Relaxed structures from a DFT study of CH2C(CH2)NH2 adsorbed on Si-terminated CoSi2(111)

They can include metastable forms and reference structures, such as a clean host or a free molecule. Learned potentials proposed many of the starting structures, and made any amorphous part.

A slab (C3Co36H6NSi72), relaxed in rev-vdW-DF2 with the first 54 atoms held:
118
Lattice="11.3475 0 0 -5.6737 9.8272 0 0 0 27.5" pbc="T T F"
Si 0 2.184 6
Si 3.783 2.184 6
Si 7.565 2.184 6
Si -1.891 5.46 6
Si 1.891 5.46 6
Si 5.674 5.46 6
Si -3.782 8.735 6
Si 0 8.735 6
Si 3.783 8.735 6
Co 1.891 1.092 6.772
Co 5.674 1.092 6.772
Co 9.456 1.092 6.772
Co 0 4.368 6.772
Co 3.783 4.368 6.772
Co 7.565 4.368 6.772
Co -1.891 7.643 6.772
Co 1.891 7.643 6.772
Co 5.674 7.643 6.772
Si 0 0 7.544
Si 3.783 0 7.544
Si 7.565 0 7.544
Si -1.891 3.276 7.544
Si 1.891 3.276 7.544
Si 5.674 3.276 7.544
Si -3.783 6.552 7.544
Si 0 6.552 7.544
Si 3.783 6.552 7.544
Si 1.891 1.092 9.088
Si 5.674 1.092 9.088
Si 9.456 1.092 9.088
Si 0 4.368 9.088
Si 3.783 4.368 9.088
Si 7.565 4.368 9.088
Si -1.891 7.643 9.088
Si 1.891 7.643 9.088
Si 5.674 7.643 9.088
Co 0 0 9.861
Co 3.783 0 9.861
Co 7.565 0 9.861
Co -1.891 3.276 9.861
Co 1.891 3.276 9.861
Co 5.674 3.276 9.861
Co -3.783 6.552 9.861
Co 0 6.552 9.861
Co 3.783 6.552 9.861
Si 0 2.184 10.633
Si 3.783 2.184 10.633
Si 7.565 2.184 10.633
Si -1.891 5.46 10.633
Si 1.891 5.46 10.633
Si 5.674 5.46 10.633
Si -3.782 8.735 10.633
Si 0 8.735 10.633
Si 3.783 8.735 10.633
Si -1.854 3.256 12.189
Si 1.909 3.257 12.188
Si 5.702 3.267 12.185
Si -3.755 6.535 12.193
Si 0.027 6.529 12.191
Si 3.809 6.537 12.194
Si -5.647 9.807 12.195
Si -1.876 9.805 12.173
Si 1.928 9.807 12.175
Co 0.024 2.163 12.938
Co 3.793 2.173 12.937
Co 7.604 2.175 12.94
Co -1.866 5.438 12.936
Co 1.914 5.44 12.937
Co 0.024 8.711 12.946
Co 5.697 5.447 12.955
Co -3.761 8.717 12.957
Co 3.808 8.719 12.957
Si 5.693 1.079 13.575
Si 1.909 1.076 13.717
Si 9.477 1.076 13.72
Si 0.019 4.348 13.71
Si 3.798 4.358 13.707
Si 7.587 4.359 13.709
Si -1.873 7.629 13.693
Si 1.911 7.63 13.694
Si 5.692 7.633 13.722
Si -1.872 5.443 15.245
Si 1.907 5.443 15.244
Si 0.017 2.154 15.252
Si 3.759 2.188 15.26
Si 7.624 2.189 15.262
Si 5.692 5.46 15.272
Si -3.772 8.726 15.283
Si 0.017 8.744 15.277
Si 3.804 8.725 15.284
Co 5.689 1.143 15.79
Co 1.913 1.074 16.028
Co 9.465 1.074 16.031
Co 0.015 4.339 16.015
Co 3.783 4.368 16.019
Co 7.596 4.37 16.023
Co -1.874 7.636 15.987
Co 1.901 7.637 15.989
Co 5.688 7.632 16.036
Si 5.685 3.287 16.595
Si 0.009 6.523 16.601
Si 0.01 0.004 16.703
Si 3.85 0.01 16.71
Si 7.516 0.013 16.71
Si -1.872 3.264 16.694
Si 1.894 3.264 16.696
Si -3.755 6.553 16.688
Si 3.773 6.551 16.686
C 4.397 0.212 18.652
C 6.976 0.199 18.658
H 4.422 1.302 18.789
H 6.965 1.287 18.805
C 0.009 9.404 18.915
H -2.095 9.59 19.232
H 2.117 9.561 19.23
H -0.869 7.592 19.276
H 0.864 7.582 19.289
N 0.001 8.124 19.293

A slab (C3Co36H6NSi72), relaxed in rev-vdW-DF2 with the first 54 atoms held:
118
Lattice="11.3475 0 0 -5.6737 9.8272 0 0 0 27.5" pbc="T T F"
Si 0 2.184 6
Si 3.783 2.184 6
Si 7.565 2.184 6
Si -1.891 5.46 6
Si 1.891 5.46 6
Si 5.674 5.46 6
Si -3.782 8.735 6
Si 0 8.735 6
Si 3.783 8.735 6
Co 1.891 1.092 6.772
Co 5.674 1.092 6.772
Co 9.456 1.092 6.772
Co 0 4.368 6.772
Co 3.783 4.368 6.772
Co 7.565 4.368 6.772
Co -1.891 7.643 6.772
Co 1.891 7.643 6.772
Co 5.674 7.643 6.772
Si 0 0 7.544
Si 3.783 0 7.544
Si 7.565 0 7.544
Si -1.891 3.276 7.544
Si 1.891 3.276 7.544
Si 5.674 3.276 7.544
Si -3.783 6.552 7.544
Si 0 6.552 7.544
Si 3.783 6.552 7.544
Si 1.891 1.092 9.088
Si 5.674 1.092 9.088
Si 9.456 1.092 9.088
Si 0 4.368 9.088
Si 3.783 4.368 9.088
Si 7.565 4.368 9.088
Si -1.891 7.643 9.088
Si 1.891 7.643 9.088
Si 5.674 7.643 9.088
Co 0 0 9.861
Co 3.783 0 9.861
Co 7.565 0 9.861
Co -1.891 3.276 9.861
Co 1.891 3.276 9.861
Co 5.674 3.276 9.861
Co -3.783 6.552 9.861
Co 0 6.552 9.861
Co 3.783 6.552 9.861
Si 0 2.184 10.633
Si 3.783 2.184 10.633
Si 7.565 2.184 10.633
Si -1.891 5.46 10.633
Si 1.891 5.46 10.633
Si 5.674 5.46 10.633
Si -3.782 8.735 10.633
Si 0 8.735 10.633
Si 3.783 8.735 10.633
Si -1.862 3.265 12.193
Si 1.919 3.26 12.191
Si 5.704 3.259 12.19
Si -3.749 6.537 12.181
Si 0.02 6.539 12.181
Si 3.812 6.535 12.191
Si -5.64 9.809 12.188
Si -1.864 9.808 12.187
Si 1.916 9.811 12.189
Co 0.027 2.166 12.932
Co 3.807 2.172 12.948
Co 7.592 2.168 12.932
Co 1.917 5.445 12.949
Co 0.03 8.726 12.948
Co 3.809 8.725 12.928
Co -1.867 5.44 12.961
Co 5.699 5.442 12.954
Co -3.761 8.724 12.951
Si 1.914 1.077 13.702
Si 5.693 1.08 13.698
Si 9.476 1.083 13.698
Si 0.018 4.356 13.688
Si 3.802 4.357 13.702
Si 7.588 4.356 13.7
Si -1.87 7.633 13.688
Si 1.909 7.633 13.684
Si 5.695 7.632 13.681
Si 0.019 2.167 15.24
Si 7.586 2.175 15.239
Si 3.795 8.734 15.235
Si 3.799 2.196 15.257
Si 1.918 5.446 15.267
Si 5.682 5.444 15.273
Si -1.871 5.492 15.302
Si -3.766 8.709 15.279
Si 0.011 8.713 15.276
Co 1.91 1.08 16.005
Co 5.689 1.089 15.998
Co 9.471 1.084 16.005
Co 0.019 4.35 15.974
Co 3.796 4.36 16.018
Co 7.581 4.357 15.993
Co 1.911 7.64 15.973
Co 5.674 7.637 15.967
Co -1.879 7.677 16.016
Si -1.879 3.265 16.641
Si 0.004 0 16.656
Si 3.798 0.044 16.671
Si 7.578 0.001 16.653
Si 1.888 3.26 16.665
Si 5.696 3.264 16.666
Si 0.051 6.52 16.72
Si 7.533 6.524 16.731
Si 3.789 6.564 16.655
C -1.881 7.692 18.081
C -0.626 6.916 18.485
C -3.216 7.068 18.488
N -1.797 9.166 18.484
H -3.937 7.811 18.866
H -0.903 9.391 18.941
H -0.863 6.003 19.05
H 0.095 7.512 19.069
H -2.562 9.449 19.111
H -3.116 6.258 19.227

A slab (C3Co36H6NSi72), relaxed in rev-vdW-DF2 with the first 54 atoms held:
118
Lattice="11.3475 0 0 -5.6737 9.8272 0 0 0 27.5" pbc="T T F"
Si 0 2.184 6
Si 3.783 2.184 6
Si 7.565 2.184 6
Si -1.891 5.46 6
Si 1.891 5.46 6
Si 5.674 5.46 6
Si -3.782 8.735 6
Si 0 8.735 6
Si 3.783 8.735 6
Co 1.891 1.092 6.772
Co 5.674 1.092 6.772
Co 9.456 1.092 6.772
Co 0 4.368 6.772
Co 3.783 4.368 6.772
Co 7.565 4.368 6.772
Co -1.891 7.643 6.772
Co 1.891 7.643 6.772
Co 5.674 7.643 6.772
Si 0 0 7.544
Si 3.783 0 7.544
Si 7.565 0 7.544
Si -1.891 3.276 7.544
Si 1.891 3.276 7.544
Si 5.674 3.276 7.544
Si -3.783 6.552 7.544
Si 0 6.552 7.544
Si 3.783 6.552 7.544
Si 1.891 1.092 9.088
Si 5.674 1.092 9.088
Si 9.456 1.092 9.088
Si 0 4.368 9.088
Si 3.783 4.368 9.088
Si 7.565 4.368 9.088
Si -1.891 7.643 9.088
Si 1.891 7.643 9.088
Si 5.674 7.643 9.088
Co 0 0 9.861
Co 3.783 0 9.861
Co 7.565 0 9.861
Co -1.891 3.276 9.861
Co 1.891 3.276 9.861
Co 5.674 3.276 9.861
Co -3.783 6.552 9.861
Co 0 6.552 9.861
Co 3.783 6.552 9.861
Si 0 2.184 10.633
Si 3.783 2.184 10.633
Si 7.565 2.184 10.633
Si -1.891 5.46 10.633
Si 1.891 5.46 10.633
Si 5.674 5.46 10.633
Si -3.782 8.735 10.633
Si 0 8.735 10.633
Si 3.783 8.735 10.633
Si 7.594 0.006 12.196
Si -1.869 3.261 12.193
Si 1.922 3.262 12.182
Si 5.709 3.269 12.182
Si -3.759 6.533 12.192
Si 0.005 6.525 12.189
Si 3.829 6.533 12.195
Si -5.645 9.813 12.187
Si -1.86 9.812 12.183
Co 0.03 2.17 12.928
Co 3.811 2.169 12.931
Co 1.912 5.452 12.915
Co -3.755 8.726 12.928
Co 0.026 8.713 12.919
Co 3.811 8.726 12.937
Co 7.591 2.195 12.982
Co -1.892 5.433 12.96
Co 5.72 5.439 12.985
Si 1.914 1.082 13.696
Si 5.692 1.08 13.68
Si 9.479 1.086 13.71
Si 0.021 4.357 13.694
Si 3.8 4.355 13.67
Si -1.873 7.632 13.701
Si 1.913 7.635 13.691
Si 5.699 7.635 13.71
Si 7.581 4.356 13.819
Si 0.041 2.169 15.225
Si 3.783 2.168 15.239
Si 1.898 5.464 15.218
Si 0.018 8.716 15.221
Si 3.81 8.731 15.248
Si -3.76 8.757 15.226
Si 7.567 2.214 15.318
Si -1.887 5.448 15.271
Si 5.713 5.425 15.32
Co 3.77 4.374 15.944
Co 1.906 1.087 16.013
Co 5.685 1.068 15.961
Co 9.474 1.087 16.016
Co 0.024 4.378 15.995
Co -1.866 7.637 16.008
Co 1.908 7.637 15.997
Co 5.696 7.639 16.015
Co 7.597 4.369 16.276
Si -1.78 3.244 16.609
Si -3.755 6.639 16.623
Si 1.891 9.805 16.636
Si 5.562 3.218 16.724
Si 1.896 3.277 16.665
Si 0.024 6.558 16.677
Si 3.783 6.554 16.653
Si -5.657 9.826 16.697
Si -1.88 9.818 16.668
C 7.646 4.606 18.46
C 5.567 3.24 18.689
H 7.018 5.461 18.748
C 7.017 3.37 18.848
H -2.671 4.744 18.812
H 5.026 4.137 19.011
H 5.126 2.328 19.106
H 8.731 2.271 19.062
N 7.721 2.3 19.224
H 7.263 1.389 19.255

A slab (C3Co36H6NSi72), relaxed in rev-vdW-DF2 with the first 54 atoms held:
118
Lattice="11.3475 0 0 -5.6737 9.8272 0 0 0 27.5" pbc="T T F"
Si 0 2.184 6
Si 3.783 2.184 6
Si 7.565 2.184 6
Si -1.891 5.46 6
Si 1.891 5.46 6
Si 5.674 5.46 6
Si -3.782 8.735 6
Si 0 8.735 6
Si 3.783 8.735 6
Co 1.891 1.092 6.772
Co 5.674 1.092 6.772
Co 9.456 1.092 6.772
Co 0 4.368 6.772
Co 3.783 4.368 6.772
Co 7.565 4.368 6.772
Co -1.891 7.643 6.772
Co 1.891 7.643 6.772
Co 5.674 7.643 6.772
Si 0 0 7.544
Si 3.783 0 7.544
Si 7.565 0 7.544
Si -1.891 3.276 7.544
Si 1.891 3.276 7.544
Si 5.674 3.276 7.544
Si -3.783 6.552 7.544
Si 0 6.552 7.544
Si 3.783 6.552 7.544
Si 1.891 1.092 9.088
Si 5.674 1.092 9.088
Si 9.456 1.092 9.088
Si 0 4.368 9.088
Si 3.783 4.368 9.088
Si 7.565 4.368 9.088
Si -1.891 7.643 9.088
Si 1.891 7.643 9.088
Si 5.674 7.643 9.088
Co 0 0 9.861
Co 3.783 0 9.861
Co 7.565 0 9.861
Co -1.891 3.276 9.861
Co 1.891 3.276 9.861
Co 5.674 3.276 9.861
Co -3.783 6.552 9.861
Co 0 6.552 9.861
Co 3.783 6.552 9.861
Si 0 2.184 10.633
Si 3.783 2.184 10.633
Si 7.565 2.184 10.633
Si -1.891 5.46 10.633
Si 1.891 5.46 10.633
Si 5.674 5.46 10.633
Si -3.782 8.735 10.633
Si 0 8.735 10.633
Si 3.783 8.735 10.633
Si 9.463 3.247 12.194
Si 1.925 3.255 12.19
Si 5.699 3.256 12.188
Si -3.754 6.542 12.183
Si 3.798 6.542 12.185
Si 0.02 6.57 12.193
Si -5.655 9.821 12.185
Si -1.866 9.822 12.186
Si 1.907 9.821 12.178
Co 0.027 2.173 12.929
Co -1.865 5.443 12.925
Co 1.902 5.447 12.923
Co 5.696 5.456 12.922
Co -3.763 8.73 12.933
Co 3.797 8.727 12.936
Co 3.817 2.164 12.957
Co 7.565 2.157 12.984
Co 0.017 8.764 12.995
Si 1.913 1.081 13.717
Si 9.476 1.08 13.698
Si 0.016 4.354 13.701
Si 3.799 4.363 13.679
Si 7.579 4.358 13.689
Si -1.877 7.636 13.68
Si 1.906 7.638 13.675
Si 5.687 7.639 13.689
Si 5.684 1.094 13.813
Si 0.029 2.168 15.237
Si -1.879 5.431 15.235
Si 1.896 5.442 15.229
Si 5.686 5.502 15.217
Si -3.795 8.72 15.235
Si 3.813 8.724 15.243
Si 3.789 2.189 15.258
Si 7.566 2.153 15.312
Si 0.017 8.787 15.327
Co 1.9 7.63 15.948
Co 1.919 1.091 16.036
Co 9.488 1.089 15.989
Co 0.014 4.341 16.011
Co 3.793 4.374 15.97
Co 7.565 4.363 15.983
Co -1.885 7.622 15.959
Co 5.682 7.651 16.007
Co 5.646 1.117 16.293
Si 5.67 3.374 16.604
Si 0.004 6.521 16.617
Si 0.019 0.009 16.688
Si -1.887 3.276 16.667
Si 1.905 3.283 16.689
Si -3.771 6.543 16.663
Si 3.784 6.544 16.655
Si -1.982 9.745 16.696
Si 2.012 9.763 16.75
C 5.716 0.522 18.226
C 5.509 1.964 18.251
N -1.179 9.562 18.531
H 4.512 2.288 18.582
H -0.977 8.557 18.62
C 1.386 9.771 18.584
H 6.32 2.502 18.764
H 1.343 8.753 18.991
H 7.641 0.593 19.254
H 3.994 0.057 19.372

A slab (C3Co36H6NSi72), relaxed in rev-vdW-DF2 with the first 54 atoms held:
118
Lattice="11.3475 0 0 -5.6737 9.8272 0 0 0 27.5" pbc="T T F"
Si 0 2.184 6
Si 3.783 2.184 6
Si 7.565 2.184 6
Si -1.891 5.46 6
Si 1.891 5.46 6
Si 5.674 5.46 6
Si -3.782 8.735 6
Si 0 8.735 6
Si 3.783 8.735 6
Co 1.891 1.092 6.772
Co 5.674 1.092 6.772
Co 9.456 1.092 6.772
Co 0 4.368 6.772
Co 3.783 4.368 6.772
Co 7.565 4.368 6.772
Co -1.891 7.643 6.772
Co 1.891 7.643 6.772
Co 5.674 7.643 6.772
Si 0 0 7.544
Si 3.783 0 7.544
Si 7.565 0 7.544
Si -1.891 3.276 7.544
Si 1.891 3.276 7.544
Si 5.674 3.276 7.544
Si -3.783 6.552 7.544
Si 0 6.552 7.544
Si 3.783 6.552 7.544
Si 1.891 1.092 9.088
Si 5.674 1.092 9.088
Si 9.456 1.092 9.088
Si 0 4.368 9.088
Si 3.783 4.368 9.088
Si 7.565 4.368 9.088
Si -1.891 7.643 9.088
Si 1.891 7.643 9.088
Si 5.674 7.643 9.088
Co 0 0 9.861
Co 3.783 0 9.861
Co 7.565 0 9.861
Co -1.891 3.276 9.861
Co 1.891 3.276 9.861
Co 5.674 3.276 9.861
Co -3.783 6.552 9.861
Co 0 6.552 9.861
Co 3.783 6.552 9.861
Si 0 2.184 10.633
Si 3.783 2.184 10.633
Si 7.565 2.184 10.633
Si -1.891 5.46 10.633
Si 1.891 5.46 10.633
Si 5.674 5.46 10.633
Si -3.782 8.735 10.633
Si 0 8.735 10.633
Si 3.783 8.735 10.633
Si -1.858 3.256 12.188
Si 1.924 3.257 12.194
Si 5.695 3.251 12.175
Si -3.751 6.545 12.175
Si 0.036 6.548 12.19
Si 3.81 6.535 12.188
Si -5.641 9.808 12.194
Si -1.862 9.81 12.197
Si 1.912 9.797 12.19
Co 7.586 2.148 12.932
Co 1.916 5.448 12.936
Co 5.695 5.447 12.943
Co -1.85 5.459 12.932
Co 0.02 8.724 12.948
Co 3.805 8.719 12.936
Co 0.029 2.167 12.95
Co 3.808 2.165 12.96
Co -3.754 8.722 12.96
Si 7.588 4.354 13.581
Si 1.915 1.078 13.721
Si 5.691 1.081 13.73
Si 9.478 1.073 13.702
Si 0.027 4.358 13.702
Si 3.804 4.357 13.689
Si -1.874 7.633 13.731
Si 1.907 7.634 13.712
Si 5.693 7.63 13.689
Si 1.912 5.457 15.248
Si 3.795 8.718 15.248
Si 7.58 2.129 15.253
Si 0.036 2.162 15.264
Si 3.809 2.169 15.289
Si 5.711 5.437 15.28
Si -1.837 5.473 15.253
Si -3.757 8.719 15.289
Si -0.001 8.735 15.265
Co 7.636 4.326 15.799
Co 1.914 1.079 16.034
Co 9.48 1.06 16.01
Co 0.039 4.362 16.01
Co 3.805 4.356 15.976
Co 1.89 7.643 16.016
Co 5.695 7.629 15.976
Co 5.69 1.102 16.052
Co -1.893 7.623 16.052
Si -1.865 3.26 16.56
Si 3.779 6.553 16.637
Si 1.917 3.279 16.677
Si 5.755 3.334 16.745
Si 0.013 6.546 16.702
Si 7.554 6.451 16.746
Si -1.867 9.812 16.71
Si 1.902 9.818 16.702
Si 5.684 9.802 16.677
C 5.908 3.846 18.738
C 7.186 6.059 18.739
H 4.979 4.398 18.912
H 6.243 6.587 18.912
C 7.097 4.634 19.007
H 5.897 2.881 19.263
H -3.332 6.55 19.265
H 8.238 2.977 19.405
N 8.205 3.994 19.395
H -2.244 4.475 19.405
